Relaxed structures from a DFT study of H at the coincidence interface of Rh(111) with TiN(001)

They can include metastable forms and reference structures, such as a clean host or a free molecule. Learned potentials proposed many of the starting structures, and made any amorphous part.

A slab (HN44Rh96Ti44), relaxed in r2SCAN with the first 38 atoms held:
185
Lattice="-2.6874 9.3093 0 -10.7495 0 0 0 0 32.61" pbc="T T F"
N -4.193 0.887 12.735
N -5.904 3.469 12.844
N -7.606 6.022 12.847
N -11.761 6.814 12.827
N -0.064 0.025 12.911
Ti -2.164 0.435 12.9
Ti -6.222 1.343 12.895
N -8.317 1.757 12.895
N -1.761 2.547 12.899
Ti -3.831 2.932 12.887
Ti -7.936 3.831 12.899
N -10.029 4.297 12.882
N -3.457 5.067 12.876
Ti -5.543 5.539 12.877
Ti -9.648 6.369 12.945
Ti -3.11 7.27 12.93
N -5.158 7.612 12.86
Ti -7.256 8.15 12.896
N -9.307 8.539 12.862
Ti -10.439 2.173 12.973
Ti -1.404 4.754 12.988
Ti -11.348 8.917 12.976
Rh -7.676 2.021 15.012
Rh -2.211 2.111 14.989
Rh -6.253 4.283 15.011
Rh -3.568 4.478 14.965
Rh -7.611 6.613 14.961
Rh -4.902 6.829 14.988
Rh -8.946 8.991 14.985
Rh -3.489 9.085 15.049
Rh -9.053 4.38 15.123
Rh -4.891 2.052 15.178
Rh -2.175 6.724 15.238
Rh -6.227 9.084 15.172
Rh -10.323 6.718 15.317
Rh -10.283 2.064 15.375
Rh -11.627 4.394 15.357
Rh -11.631 9.037 15.354
N -2.106 0.466 6.51
N -6.268 1.318 6.505
N -10.417 2.161 6.524
N -3.818 3.008 6.507
N -7.977 3.856 6.516
N -1.376 4.699 6.519
N -5.529 5.545 6.509
N -9.686 6.393 6.515
N -3.086 7.236 6.518
N -7.241 8.084 6.501
N -11.396 8.932 6.517
Ti -0.032 0.046 6.689
Ti -4.186 0.891 6.657
Ti -8.344 1.738 6.686
Ti -1.737 2.585 6.685
Ti -5.9 3.433 6.671
Ti -10.052 4.276 6.686
Ti -3.448 5.12 6.682
Ti -7.612 5.971 6.677
Ti -11.761 6.815 6.679
Ti -5.159 7.659 6.674
Ti -9.324 8.508 6.676
N -4.187 0.891 8.623
N -5.896 3.43 8.644
N -5.164 7.662 8.65
N -0.032 0.045 8.668
Ti -2.11 0.463 8.67
Ti -6.264 1.319 8.665
N -8.343 1.737 8.664
Ti -10.416 2.161 8.694
N -1.741 2.583 8.665
Ti -3.819 3.006 8.666
Ti -7.976 3.856 8.678
N -10.052 4.276 8.664
Ti -1.374 4.699 8.682
N -3.451 5.123 8.662
Ti -5.529 5.547 8.669
N -7.609 5.969 8.654
Ti -9.687 6.393 8.678
N -11.76 6.815 8.655
Ti -3.084 7.235 8.68
Ti -7.241 8.087 8.661
N -9.321 8.509 8.651
Ti -11.398 8.932 8.684
Ti -4.185 0.886 10.699
Ti -5.901 3.45 10.719
Ti -7.619 5.996 10.734
Ti -5.155 7.638 10.73
Ti -9.326 8.521 10.732
Ti -0.033 0.042 10.761
N -2.106 0.458 10.8
N -6.27 1.323 10.792
Ti -8.345 1.738 10.752
N -10.417 2.158 10.837
Ti -1.737 2.578 10.754
N -3.818 3.003 10.791
N -7.976 3.858 10.808
Ti -10.054 4.281 10.768
N -1.373 4.693 10.83
Ti -3.437 5.101 10.754
N -5.529 5.545 10.795
N -9.684 6.399 10.814
Ti -11.759 6.814 10.769
N -3.085 7.234 10.817
N -7.243 8.088 10.789
N -11.397 8.936 10.827
Rh -6.307 1.256 17.31
Rh -3.593 1.291 17.346
Rh -7.641 3.593 17.308
Rh -4.934 3.61 17.324
Rh -6.277 5.913 17.262
Rh -3.607 5.964 17.319
Rh -7.636 8.237 17.3
Rh -4.931 8.283 17.337
Rh -0.927 1.277 17.406
Rh -2.279 3.616 17.379
Rh -8.958 5.929 17.388
Rh -8.949 1.287 17.492
Rh -10.297 3.606 17.502
Rh -11.651 5.929 17.502
Rh -13.006 8.256 17.453
Rh -10.294 8.272 17.463
Rh -4.936 0.496 19.527
Rh -6.279 2.83 19.523
Rh -3.607 2.831 19.542
Rh -7.609 5.153 19.527
Rh -4.942 5.157 19.503
Rh -6.28 7.475 19.507
Rh -10.322 0.501 19.603
Rh -7.606 0.504 19.605
Rh -2.266 0.503 19.552
Rh -8.949 2.83 19.616
Rh -0.924 2.829 19.593
Rh -10.296 5.158 19.619
Rh -2.275 5.159 19.586
Rh -11.654 7.487 19.618
Rh -8.945 7.479 19.571
Rh -3.618 7.486 19.561
Rh -4.944 6.704 21.75
Rh -4.94 2.047 21.757
Rh -2.263 2.05 21.761
Rh -10.313 2.058 21.792
Rh -7.614 2.055 21.787
Rh -11.66 4.383 21.782
Rh -8.955 4.382 21.784
Rh -6.275 4.375 21.758
Rh -3.606 4.379 21.76
Rh -10.304 6.709 21.79
Rh -7.615 6.7 21.763
Rh -2.255 6.705 21.778
Rh -11.653 9.04 21.797
Rh -8.96 9.031 21.776
Rh -6.286 9.028 21.755
Rh -3.6 9.031 21.773
Rh -3.598 1.27 23.943
Rh -0.91 1.275 23.945
Rh -4.94 3.597 23.948
Rh -2.255 3.601 23.943
Rh -6.278 5.926 23.945
Rh -3.601 5.928 23.942
Rh -7.621 8.252 23.949
Rh -4.943 8.253 23.942
Rh -8.967 1.281 23.972
Rh -6.278 1.271 23.958
Rh -10.309 3.606 23.958
Rh -7.618 3.602 23.961
Rh -11.657 5.934 23.958
Rh -8.96 5.931 23.96
Rh -13.003 8.261 23.953
Rh -10.308 8.263 23.964
Rh -10.339 0.489 26.14
Rh -7.597 0.484 26.15
Rh -4.932 0.49 26.108
Rh -2.253 0.498 26.097
Rh -6.264 2.827 26.109
Rh -3.595 2.82 26.099
Rh -0.922 2.835 26.096
Rh -8.967 2.86 26.148
Rh -4.935 5.149 26.102
Rh -10.313 5.156 26.107
Rh -7.618 5.152 26.112
Rh -2.257 5.153 26.099
Rh -11.658 7.467 26.104
Rh -8.963 7.481 26.112
Rh -6.277 7.472 26.104
Rh -3.598 7.479 26.1
H -8.972 1.271 27.082

A slab (HN44Rh96Ti44), relaxed in r2SCAN with the first 38 atoms held:
185
Lattice="-2.6874 9.3093 0 -10.7495 0 0 0 0 32.61" pbc="T T F"
N -4.193 0.887 12.735
N -5.904 3.469 12.844
N -7.606 6.022 12.847
N -11.761 6.814 12.827
N -0.064 0.025 12.911
Ti -2.164 0.435 12.9
Ti -6.222 1.343 12.895
N -8.317 1.757 12.895
N -1.761 2.547 12.899
Ti -3.831 2.932 12.887
Ti -7.936 3.831 12.899
N -10.029 4.297 12.882
N -3.457 5.067 12.876
Ti -5.543 5.539 12.877
Ti -9.648 6.369 12.945
Ti -3.11 7.27 12.93
N -5.158 7.612 12.86
Ti -7.256 8.15 12.896
N -9.307 8.539 12.862
Ti -10.439 2.173 12.973
Ti -1.404 4.754 12.988
Ti -11.348 8.917 12.976
Rh -7.676 2.021 15.012
Rh -2.211 2.111 14.989
Rh -6.253 4.283 15.011
Rh -3.568 4.478 14.965
Rh -7.611 6.613 14.961
Rh -4.902 6.829 14.988
Rh -8.946 8.991 14.985
Rh -3.489 9.085 15.049
Rh -9.053 4.38 15.123
Rh -4.891 2.052 15.178
Rh -2.175 6.724 15.238
Rh -6.227 9.084 15.172
Rh -10.323 6.718 15.317
Rh -10.283 2.064 15.375
Rh -11.627 4.394 15.357
Rh -11.631 9.037 15.354
N -2.106 0.466 6.51
N -6.268 1.318 6.505
N -10.417 2.161 6.524
N -3.818 3.008 6.507
N -7.977 3.856 6.516
N -1.376 4.698 6.519
N -5.529 5.545 6.509
N -9.686 6.393 6.515
N -3.086 7.236 6.518
N -7.242 8.084 6.502
N -11.397 8.932 6.517
Ti -0.032 0.046 6.689
Ti -4.186 0.891 6.657
Ti -8.345 1.738 6.686
Ti -1.737 2.585 6.685
Ti -5.9 3.433 6.671
Ti -10.052 4.275 6.686
Ti -3.449 5.12 6.682
Ti -7.612 5.971 6.677
Ti -11.762 6.815 6.679
Ti -5.16 7.658 6.674
Ti -9.325 8.509 6.676
N -4.187 0.891 8.623
N -5.897 3.43 8.644
N -5.164 7.662 8.65
N -0.032 0.044 8.669
Ti -2.11 0.463 8.67
Ti -6.264 1.319 8.665
N -8.344 1.737 8.664
Ti -10.417 2.161 8.695
N -1.741 2.583 8.665
Ti -3.819 3.006 8.666
Ti -7.976 3.855 8.678
N -10.053 4.276 8.664
Ti -1.375 4.699 8.682
N -3.451 5.123 8.662
Ti -5.53 5.547 8.669
N -7.609 5.969 8.653
Ti -9.688 6.393 8.678
N -11.76 6.815 8.655
Ti -3.084 7.234 8.68
Ti -7.241 8.087 8.661
N -9.321 8.508 8.651
Ti -11.398 8.932 8.684
Ti -4.186 0.886 10.699
Ti -5.902 3.45 10.719
Ti -7.619 5.996 10.734
Ti -5.155 7.638 10.73
Ti -9.326 8.521 10.732
Ti -0.033 0.042 10.762
N -2.106 0.458 10.8
N -6.27 1.323 10.791
Ti -8.345 1.738 10.752
N -10.417 2.158 10.837
Ti -1.737 2.578 10.754
N -3.818 3.003 10.791
N -7.976 3.859 10.808
Ti -10.055 4.28 10.769
N -1.373 4.693 10.83
Ti -3.437 5.101 10.754
N -5.529 5.545 10.794
N -9.684 6.399 10.814
Ti -11.759 6.814 10.769
N -3.086 7.234 10.817
N -7.243 8.088 10.789
N -11.397 8.936 10.827
Rh -6.307 1.256 17.311
Rh -3.594 1.291 17.348
Rh -7.641 3.594 17.308
Rh -4.935 3.611 17.324
Rh -6.278 5.913 17.262
Rh -3.608 5.965 17.317
Rh -7.636 8.237 17.301
Rh -4.932 8.283 17.338
Rh -0.928 1.277 17.406
Rh -2.28 3.617 17.377
Rh -8.958 5.93 17.39
Rh -8.949 1.287 17.491
Rh -10.297 3.606 17.502
Rh -11.651 5.929 17.503
Rh -13.007 8.256 17.454
Rh -10.294 8.272 17.464
Rh -4.936 0.497 19.529
Rh -6.279 2.832 19.523
Rh -3.609 2.832 19.541
Rh -7.608 5.154 19.531
Rh -4.942 5.158 19.503
Rh -6.28 7.475 19.509
Rh -10.323 0.501 19.604
Rh -7.605 0.504 19.604
Rh -2.267 0.504 19.555
Rh -8.948 2.832 19.615
Rh -0.927 2.831 19.592
Rh -10.298 5.158 19.62
Rh -2.278 5.159 19.584
Rh -11.655 7.485 19.619
Rh -8.946 7.479 19.573
Rh -3.618 7.487 19.563
Rh -4.94 2.048 21.762
Rh -10.314 2.06 21.788
Rh -7.616 2.056 21.785
Rh -2.261 2.051 21.764
Rh -11.66 4.384 21.783
Rh -8.955 4.383 21.786
Rh -6.277 4.375 21.762
Rh -3.608 4.38 21.758
Rh -10.306 6.711 21.795
Rh -7.615 6.701 21.766
Rh -4.944 6.704 21.752
Rh -2.256 6.707 21.78
Rh -11.655 9.042 21.795
Rh -8.96 9.032 21.777
Rh -6.286 9.03 21.758
Rh -3.601 9.031 21.775
Rh -3.593 1.274 23.943
Rh -0.914 1.279 23.944
Rh -2.257 3.606 23.942
Rh -3.602 5.929 23.942
Rh -7.612 8.247 23.946
Rh -4.945 8.252 23.948
Rh -8.974 1.284 23.961
Rh -6.276 1.284 23.953
Rh -10.315 3.61 23.955
Rh -7.617 3.602 23.965
Rh -4.938 3.599 23.952
Rh -11.66 5.935 23.962
Rh -8.961 5.927 23.961
Rh -6.279 5.927 23.952
Rh -13.004 8.259 23.956
Rh -10.317 8.258 23.959
H -8.971 9.03 25.519
Rh -10.328 0.504 26.105
Rh -2.242 0.493 26.099
Rh -8.977 2.841 26.111
Rh -6.277 2.835 26.124
Rh -3.588 2.833 26.1
Rh -0.912 2.83 26.101
Rh -10.328 5.148 26.109
Rh -7.614 5.142 26.115
Rh -4.932 5.149 26.106
Rh -2.256 5.156 26.102
Rh -11.674 7.482 26.119
Rh -6.266 7.465 26.117
Rh -3.596 7.478 26.102
Rh -7.699 0.547 26.169
Rh -4.858 0.534 26.164
Rh -8.968 7.392 26.17

A slab (HN44Rh96Ti44), relaxed in r2SCAN with the first 38 atoms held:
185
Lattice="-2.6874 9.3093 0 -10.7495 0 0 0 0 32.61" pbc="T T F"
N -4.193 0.887 12.735
N -5.904 3.469 12.844
N -7.606 6.022 12.847
N -11.761 6.814 12.827
N -0.064 0.025 12.911
Ti -2.164 0.435 12.9
Ti -6.222 1.343 12.895
N -8.317 1.757 12.895
N -1.761 2.547 12.899
Ti -3.831 2.932 12.887
Ti -7.936 3.831 12.899
N -10.029 4.297 12.882
N -3.457 5.067 12.876
Ti -5.543 5.539 12.877
Ti -9.648 6.369 12.945
Ti -3.11 7.27 12.93
N -5.158 7.612 12.86
Ti -7.256 8.15 12.896
N -9.307 8.539 12.862
Ti -10.439 2.173 12.973
Ti -1.404 4.754 12.988
Ti -11.348 8.917 12.976
Rh -7.676 2.021 15.012
Rh -2.211 2.111 14.989
Rh -6.253 4.283 15.011
Rh -3.568 4.478 14.965
Rh -7.611 6.613 14.961
Rh -4.902 6.829 14.988
Rh -8.946 8.991 14.985
Rh -3.489 9.085 15.049
Rh -9.053 4.38 15.123
Rh -4.891 2.052 15.178
Rh -2.175 6.724 15.238
Rh -6.227 9.084 15.172
Rh -10.323 6.718 15.317
Rh -10.283 2.064 15.375
Rh -11.627 4.394 15.357
Rh -11.631 9.037 15.354
H -10.062 4.27 4.701
N -2.105 0.466 6.514
N -6.266 1.319 6.509
N -10.418 2.146 6.546
N -3.816 3.008 6.512
N -7.964 3.853 6.542
Ti -10.051 4.274 6.456
N -1.39 4.702 6.546
N -5.531 5.545 6.514
N -9.684 6.408 6.539
N -3.087 7.235 6.522
N -7.243 8.084 6.506
N -11.396 8.932 6.521
Ti -0.029 0.042 6.69
Ti -4.187 0.89 6.657
Ti -8.346 1.743 6.678
Ti -1.736 2.585 6.675
Ti -5.896 3.431 6.673
Ti -3.452 5.122 6.684
Ti -7.613 5.971 6.667
Ti -11.76 6.809 6.672
Ti -5.157 7.659 6.673
Ti -9.326 8.515 6.677
N -4.186 0.894 8.622
N -5.902 3.436 8.643
N -7.612 5.969 8.648
N -5.164 7.66 8.649
N -9.323 8.504 8.649
N -0.029 0.049 8.666
Ti -2.107 0.46 8.668
Ti -6.263 1.331 8.664
N -8.344 1.738 8.659
Ti -10.409 2.205 8.686
N -1.738 2.583 8.66
Ti -3.812 3.006 8.666
Ti -8.013 3.863 8.671
N -10.052 4.277 8.673
Ti -12.087 4.692 8.675
N -3.445 5.118 8.662
Ti -5.537 5.547 8.669
Ti -9.695 6.347 8.67
N -11.759 6.814 8.65
Ti -3.085 7.222 8.679
Ti -7.243 8.09 8.659
Ti -11.397 8.931 8.681
Ti -4.186 0.884 10.698
Ti -8.345 1.739 10.75
Ti -5.897 3.447 10.718
Ti -7.617 5.998 10.733
Ti -5.154 7.639 10.728
Ti -9.327 8.526 10.729
Ti -0.03 0.039 10.758
N -2.104 0.459 10.799
N -6.271 1.323 10.791
N -10.417 2.158 10.835
Ti -1.739 2.577 10.753
N -3.817 3.003 10.791
N -7.977 3.859 10.808
Ti -10.058 4.278 10.795
N -1.373 4.692 10.83
Ti -3.44 5.104 10.753
N -5.529 5.545 10.794
N -9.683 6.399 10.813
Ti -11.757 6.814 10.768
N -3.084 7.235 10.817
N -7.244 8.087 10.788
N -11.397 8.937 10.825
Rh -6.306 1.256 17.31
Rh -3.593 1.291 17.346
Rh -7.64 3.593 17.308
Rh -4.934 3.61 17.323
Rh -6.277 5.913 17.262
Rh -3.608 5.964 17.317
Rh -7.636 8.237 17.3
Rh -4.932 8.283 17.338
Rh -0.928 1.276 17.405
Rh -2.279 3.616 17.377
Rh -8.958 5.929 17.388
Rh -8.948 1.287 17.491
Rh -10.297 3.606 17.501
Rh -11.651 5.929 17.502
Rh -13.006 8.256 17.453
Rh -10.293 8.271 17.463
Rh -4.935 0.497 19.528
Rh -6.278 2.831 19.523
Rh -3.607 2.831 19.539
Rh -7.608 5.153 19.529
Rh -4.941 5.158 19.503
Rh -6.28 7.474 19.509
Rh -10.322 0.501 19.602
Rh -7.604 0.503 19.603
Rh -2.266 0.504 19.554
Rh -8.948 2.831 19.614
Rh -0.926 2.83 19.593
Rh -10.297 5.156 19.619
Rh -2.277 5.159 19.584
Rh -11.654 7.485 19.618
Rh -8.945 7.479 19.572
Rh -3.618 7.486 19.563
Rh -4.94 2.047 21.759
Rh -2.261 2.049 21.764
Rh -10.312 2.058 21.788
Rh -7.614 2.055 21.783
Rh -11.658 4.382 21.784
Rh -8.955 4.383 21.784
Rh -6.276 4.374 21.761
Rh -3.606 4.379 21.759
Rh -10.304 6.711 21.792
Rh -7.614 6.701 21.764
Rh -4.944 6.704 21.751
Rh -2.254 6.707 21.78
Rh -11.653 9.041 21.793
Rh -8.959 9.031 21.777
Rh -6.285 9.028 21.756
Rh -3.6 9.031 21.774
Rh -3.597 1.27 23.944
Rh -0.911 1.276 23.946
Rh -4.937 3.599 23.949
Rh -2.256 3.602 23.944
Rh -6.278 5.926 23.948
Rh -3.6 5.928 23.944
Rh -4.943 8.253 23.945
Rh -8.966 1.281 23.964
Rh -6.275 1.273 23.959
Rh -10.31 3.608 23.958
Rh -7.617 3.604 23.962
Rh -11.657 5.933 23.959
Rh -8.96 5.932 23.962
Rh -13.002 8.259 23.954
Rh -10.307 8.261 23.964
Rh -7.62 8.252 23.953
Rh -10.314 0.502 26.105
Rh -7.622 0.501 26.114
Rh -4.933 0.492 26.11
Rh -2.251 0.496 26.099
Rh -8.967 2.831 26.112
Rh -6.278 2.822 26.113
Rh -3.594 2.82 26.1
Rh -0.908 2.828 26.101
Rh -4.936 5.148 26.104
Rh -10.313 5.157 26.109
Rh -7.621 5.152 26.114
Rh -2.253 5.154 26.101
Rh -11.657 7.484 26.108
Rh -8.965 7.482 26.114
Rh -6.278 7.474 26.107
Rh -3.596 7.479 26.101

A slab (HN44Rh96Ti44), relaxed in r2SCAN with the first 38 atoms held:
185
Lattice="-2.6874 9.3093 0 -10.7495 0 0 0 0 32.61" pbc="T T F"
N -4.193 0.887 12.735
N -5.904 3.469 12.844
N -7.606 6.022 12.847
N -11.761 6.814 12.827
N -0.064 0.025 12.911
Ti -2.164 0.435 12.9
Ti -6.222 1.343 12.895
N -8.317 1.757 12.895
N -1.761 2.547 12.899
Ti -3.831 2.932 12.887
Ti -7.936 3.831 12.899
N -10.029 4.297 12.882
N -3.457 5.067 12.876
Ti -5.543 5.539 12.877
Ti -9.648 6.369 12.945
Ti -3.11 7.27 12.93
N -5.158 7.612 12.86
Ti -7.256 8.15 12.896
N -9.307 8.539 12.862
Ti -10.439 2.173 12.973
Ti -1.404 4.754 12.988
Ti -11.348 8.917 12.976
Rh -7.676 2.021 15.012
Rh -2.211 2.111 14.989
Rh -6.253 4.283 15.011
Rh -3.568 4.478 14.965
Rh -7.611 6.613 14.961
Rh -4.902 6.829 14.988
Rh -8.946 8.991 14.985
Rh -3.489 9.085 15.049
Rh -9.053 4.38 15.123
Rh -4.891 2.052 15.178
Rh -2.175 6.724 15.238
Rh -6.227 9.084 15.172
Rh -10.323 6.718 15.317
Rh -10.283 2.064 15.375
Rh -11.627 4.394 15.357
Rh -11.631 9.037 15.354
H -7.244 8.075 5.271
N -7.241 8.084 6.297
N -2.103 0.464 6.502
N -6.266 1.316 6.494
N -10.417 2.166 6.526
N -3.814 3.012 6.497
N -7.98 3.852 6.508
N -1.375 4.693 6.521
N -5.53 5.546 6.499
N -9.688 6.395 6.507
N -3.077 7.227 6.513
N -11.404 8.941 6.514
Ti -10.759 0.076 6.693
Ti -4.171 1 6.659
Ti -8.343 1.772 6.694
Ti -1.716 2.592 6.694
Ti -5.9 3.431 6.68
Ti -10.073 4.269 6.694
Ti -3.449 5.084 6.689
Ti -7.625 5.863 6.68
Ti -11.785 6.786 6.684
Ti -5.056 7.63 6.675
Ti -9.425 8.537 6.677
N -4.189 0.888 8.621
N -5.164 7.661 8.646
N -9.321 8.51 8.647
N -0.029 0.049 8.672
Ti -2.124 0.451 8.664
Ti -6.26 1.307 8.666
N -8.343 1.741 8.669
Ti -10.42 2.152 8.707
N -1.738 2.584 8.672
Ti -3.817 2.985 8.675
N -5.896 3.43 8.65
Ti -7.978 3.876 8.688
N -10.055 4.275 8.671
Ti -1.37 4.707 8.694
N -3.451 5.119 8.667
Ti -5.532 5.558 8.671
N -7.606 5.97 8.653
Ti -9.673 6.405 8.672
N -11.762 6.811 8.658
Ti -3.091 7.252 8.683
Ti -7.24 8.085 8.676
Ti -11.391 8.915 8.688
Ti -4.182 0.894 10.692
Ti -5.901 3.449 10.722
Ti -7.621 5.99 10.727
Ti -5.148 7.634 10.721
Ti -9.331 8.526 10.724
Ti -0.029 0.045 10.766
N -2.103 0.458 10.796
N -6.27 1.325 10.791
Ti -8.345 1.741 10.755
N -10.416 2.159 10.842
Ti -1.734 2.58 10.758
N -3.817 3.005 10.795
N -7.976 3.856 10.812
Ti -10.057 4.278 10.771
N -1.374 4.692 10.836
Ti -3.437 5.097 10.758
N -5.528 5.543 10.794
N -9.686 6.399 10.811
Ti -11.762 6.81 10.772
N -3.083 7.23 10.819
N -7.242 8.088 10.764
N -11.399 8.94 10.828
Rh -6.306 1.256 17.311
Rh -3.593 1.291 17.347
Rh -7.641 3.594 17.308
Rh -4.935 3.61 17.324
Rh -6.277 5.913 17.262
Rh -3.607 5.964 17.318
Rh -7.636 8.237 17.301
Rh -4.932 8.283 17.338
Rh -0.927 1.276 17.406
Rh -2.279 3.617 17.378
Rh -8.958 5.929 17.389
Rh -8.948 1.287 17.491
Rh -10.297 3.606 17.502
Rh -11.651 5.929 17.502
Rh -13.006 8.255 17.454
Rh -10.293 8.271 17.463
Rh -4.935 0.497 19.53
Rh -6.278 2.831 19.525
Rh -3.606 2.831 19.54
Rh -7.608 5.153 19.53
Rh -4.94 5.158 19.504
Rh -6.279 7.475 19.51
Rh -10.322 0.501 19.603
Rh -7.604 0.503 19.604
Rh -2.266 0.504 19.555
Rh -8.948 2.831 19.615
Rh -0.925 2.83 19.595
Rh -10.296 5.156 19.62
Rh -2.276 5.159 19.586
Rh -11.654 7.484 19.619
Rh -8.945 7.478 19.573
Rh -3.617 7.487 19.564
Rh -4.94 2.047 21.761
Rh -2.261 2.049 21.765
Rh -10.311 2.057 21.79
Rh -7.614 2.055 21.784
Rh -11.658 4.382 21.785
Rh -8.954 4.382 21.785
Rh -6.276 4.374 21.762
Rh -3.606 4.379 21.76
Rh -10.304 6.71 21.793
Rh -7.614 6.7 21.765
Rh -4.943 6.703 21.753
Rh -2.254 6.706 21.782
Rh -11.653 9.04 21.795
Rh -8.959 9.031 21.778
Rh -6.285 9.028 21.757
Rh -3.599 9.03 21.775
Rh -3.597 1.27 23.945
Rh -0.911 1.276 23.947
Rh -2.256 3.602 23.946
Rh -6.277 5.926 23.949
Rh -3.6 5.927 23.945
Rh -4.942 8.253 23.946
Rh -8.965 1.281 23.965
Rh -6.275 1.273 23.96
Rh -10.31 3.608 23.959
Rh -7.616 3.603 23.963
Rh -4.937 3.599 23.95
Rh -11.656 5.933 23.96
Rh -8.959 5.932 23.963
Rh -13.002 8.258 23.955
Rh -10.307 8.261 23.965
Rh -7.62 8.252 23.954
Rh -10.314 0.501 26.107
Rh -7.622 0.501 26.116
Rh -4.933 0.492 26.112
Rh -2.251 0.496 26.101
Rh -8.966 2.831 26.114
Rh -6.278 2.822 26.115
Rh -3.594 2.82 26.102
Rh -0.908 2.827 26.103
Rh -4.936 5.147 26.107
Rh -10.312 5.157 26.111
Rh -7.621 5.151 26.116
Rh -2.252 5.154 26.103
Rh -11.657 7.484 26.11
Rh -8.965 7.482 26.116
Rh -6.277 7.473 26.109
Rh -3.595 7.479 26.103
